Relaxed structures: LaBrI2

Biaxial strain was applied to LaBrI2 in the (010) plane. Positive strain is tensile. Indices refer to the conventional cell of the ordered crystal (Cmcm). The atoms and the rest of the lattice relaxed, so that the only stress is the imposed one.

LaBrI2 (Cmcm), relaxed in optB88-vdW (CP2K):
{"group": "Cmcm", "cell": {"a": 4.357, "b": 13.82, "c": 10.032}, "sites": [["Br", "4c", 0, 0.4077, 0.25], ["I", "8f", 0, 0.1378, 0.0635], ["La", "4c", 0, 0.2409, 0.75]]}

LaBrI2 (Cmcm), -3% biaxial strain in the (010) plane, relaxed in HSE06+D3 (VASP):
{"group": "Cmcm", "cell": {"a": 4.214, "b": 14.399, "c": 9.642}, "sites": [["Br", "4c", 0, 0.4032, 0.25], ["I", "8f", 0, 0.141, 0.0625], ["La", "4c", 0, 0.2392, 0.75]]}

LaBrI2 (Cmcm), -3% biaxial strain in the (010) plane, relaxed in rVV10 (our DFT code):
{"group": "Cmcm", "cell": {"a": 4.232, "b": 13.942, "c": 9.738}, "sites": [["Br", "4c", 0, 0.4132, 0.25], ["I", "8f", 0, 0.1355, 0.0622], ["La", "4c", 0, 0.2379, 0.75]]}

LaBrI2 (Cmcm), -3% biaxial strain in the (010) plane, relaxed in r2SCAN+D3(BJ) (our DFT code):
{"group": "Cmcm", "cell": {"a": 4.212, "b": 14.03, "c": 9.682}, "sites": [["Br", "4c", 0, 0.409, 0.25], ["I", "8f", 0, 0.1379, 0.0623], ["La", "4c", 0, 0.2385, 0.75]]}

LaBrI2 (Cmcm), -1.5% biaxial strain in the (010) plane, relaxed in HSE06+D3 (VASP):
{"group": "Cmcm", "cell": {"a": 4.279, "b": 14.278, "c": 9.791}, "sites": [["Br", "4c", 0, 0.4015, 0.25], ["I", "8f", 0, 0.1416, 0.063], ["La", "4c", 0, 0.2401, 0.75]]}

LaBrI2 (Cmcm), -1.5% biaxial strain in the (010) plane, relaxed in rVV10 (our DFT code):
{"group": "Cmcm", "cell": {"a": 4.298, "b": 13.798, "c": 9.889}, "sites": [["Br", "4c", 0, 0.4119, 0.25], ["I", "8f", 0, 0.1362, 0.0628], ["La", "4c", 0, 0.2387, 0.75]]}

LaBrI2 (Cmcm), -1.5% biaxial strain in the (010) plane, relaxed in r2SCAN+D3(BJ) (our DFT code):
{"group": "Cmcm", "cell": {"a": 4.277, "b": 13.908, "c": 9.831}, "sites": [["Br", "4c", 0, 0.4074, 0.25], ["I", "8f", 0, 0.1385, 0.0628], ["La", "4c", 0, 0.2394, 0.75]]}

LaBrI2 (Cmcm), +1.5% biaxial strain in the (010) plane, relaxed in HSE06+D3 (VASP):
{"group": "Cmcm", "cell": {"a": 4.41, "b": 14.032, "c": 10.09}, "sites": [["Br", "4c", 0, 0.3989, 0.25], ["I", "8f", 0, 0.1428, 0.0647], ["La", "4c", 0, 0.2415, 0.75]]}

LaBrI2 (Cmcm), +1.5% biaxial strain in the (010) plane, relaxed in rVV10 (our DFT code):
{"group": "Cmcm", "cell": {"a": 4.429, "b": 13.501, "c": 10.19}, "sites": [["Br", "4c", 0, 0.4103, 0.25], ["I", "8f", 0, 0.1375, 0.0644], ["La", "4c", 0, 0.2399, 0.75]]}

LaBrI2 (Cmcm), +1.5% biaxial strain in the (010) plane, relaxed in r2SCAN+D3(BJ) (our DFT code):
{"group": "Cmcm", "cell": {"a": 4.407, "b": 13.657, "c": 10.131}, "sites": [["Br", "4c", 0, 0.4048, 0.25], ["I", "8f", 0, 0.1398, 0.0645], ["La", "4c", 0, 0.241, 0.75]]}

LaBrI2 (Cmcm), +1.5% biaxial strain in the (010) plane, relaxed in optB88-vdW (CP2K):
{"group": "Cmcm", "cell": {"a": 4.422, "b": 13.681, "c": 10.182}, "sites": [["Br", "4c", 0, 0.4068, 0.25], ["I", "8f", 0, 0.1384, 0.0645], ["La", "4c", 0, 0.2415, 0.75]]}

LaBrI2 (Cmcm), +3% biaxial strain in the (010) plane, relaxed in HSE06+D3 (VASP):
{"group": "Cmcm", "cell": {"a": 4.475, "b": 13.907, "c": 10.239}, "sites": [["Br", "4c", 0, 0.3979, 0.25], ["I", "8f", 0, 0.1434, 0.0659], ["La", "4c", 0, 0.2421, 0.75]]}

LaBrI2 (Cmcm), +3% biaxial strain in the (010) plane, relaxed in rVV10 (our DFT code):
{"group": "Cmcm", "cell": {"a": 4.494, "b": 13.341, "c": 10.34}, "sites": [["Br", "4c", 0, 0.41, 0.25], ["I", "8f", 0, 0.1383, 0.0656], ["La", "4c", 0, 0.2403, 0.75]]}

LaBrI2 (Cmcm), +3% biaxial strain in the (010) plane, relaxed in r2SCAN+D3(BJ) (our DFT code):
{"group": "Cmcm", "cell": {"a": 4.472, "b": 13.521, "c": 10.281}, "sites": [["Br", "4c", 0, 0.4041, 0.25], ["I", "8f", 0, 0.1404, 0.0657], ["La", "4c", 0, 0.2415, 0.75]]}

LaBrI2 (Cmcm), +3% biaxial strain in the (010) plane, relaxed in optB88-vdW (CP2K):
{"group": "Cmcm", "cell": {"a": 4.487, "b": 13.534, "c": 10.332}, "sites": [["Br", "4c", 0, 0.4063, 0.25], ["I", "8f", 0, 0.139, 0.0657], ["La", "4c", 0, 0.242, 0.75]]}

LaBrI2 (Cmcm), +3% biaxial strain in the (010) plane, other dimensions held, relaxed in HSE06+D3 (VASP):
{"group": "Cmcm", "cell": {"a": 4.475, "b": 14.161, "c": 10.239}, "sites": [["Br", "4c", 0, 0.3952, 0.25], ["I", "8f", 0, 0.1446, 0.0658], ["La", "4c", 0, 0.2424, 0.75]]}

LaBrI2 (Cmcm), +3% biaxial strain in the (010) plane, other dimensions held, relaxed in rVV10 (our DFT code):
{"group": "Cmcm", "cell": {"a": 4.494, "b": 13.652, "c": 10.34}, "sites": [["Br", "4c", 0, 0.4058, 0.25], ["I", "8f", 0, 0.1392, 0.0652], ["La", "4c", 0, 0.2409, 0.75]]}

LaBrI2 (Cmcm), +3% biaxial strain in the (010) plane, other dimensions held, relaxed in r2SCAN+D3(BJ) (our DFT code):
{"group": "Cmcm", "cell": {"a": 4.472, "b": 13.785, "c": 10.281}, "sites": [["Br", "4c", 0, 0.4006, 0.25], ["I", "8f", 0, 0.1415, 0.0654], ["La", "4c", 0, 0.2421, 0.75]]}

LaBrI2 (Cmcm), +3% biaxial strain in the (010) plane, other dimensions held, relaxed in optB88-vdW (CP2K):
{"group": "Cmcm", "cell": {"a": 4.487, "b": 13.819, "c": 10.332}, "sites": [["Br", "4c", 0, 0.4025, 0.25], ["I", "8f", 0, 0.14, 0.0654], ["La", "4c", 0, 0.2427, 0.75]]}
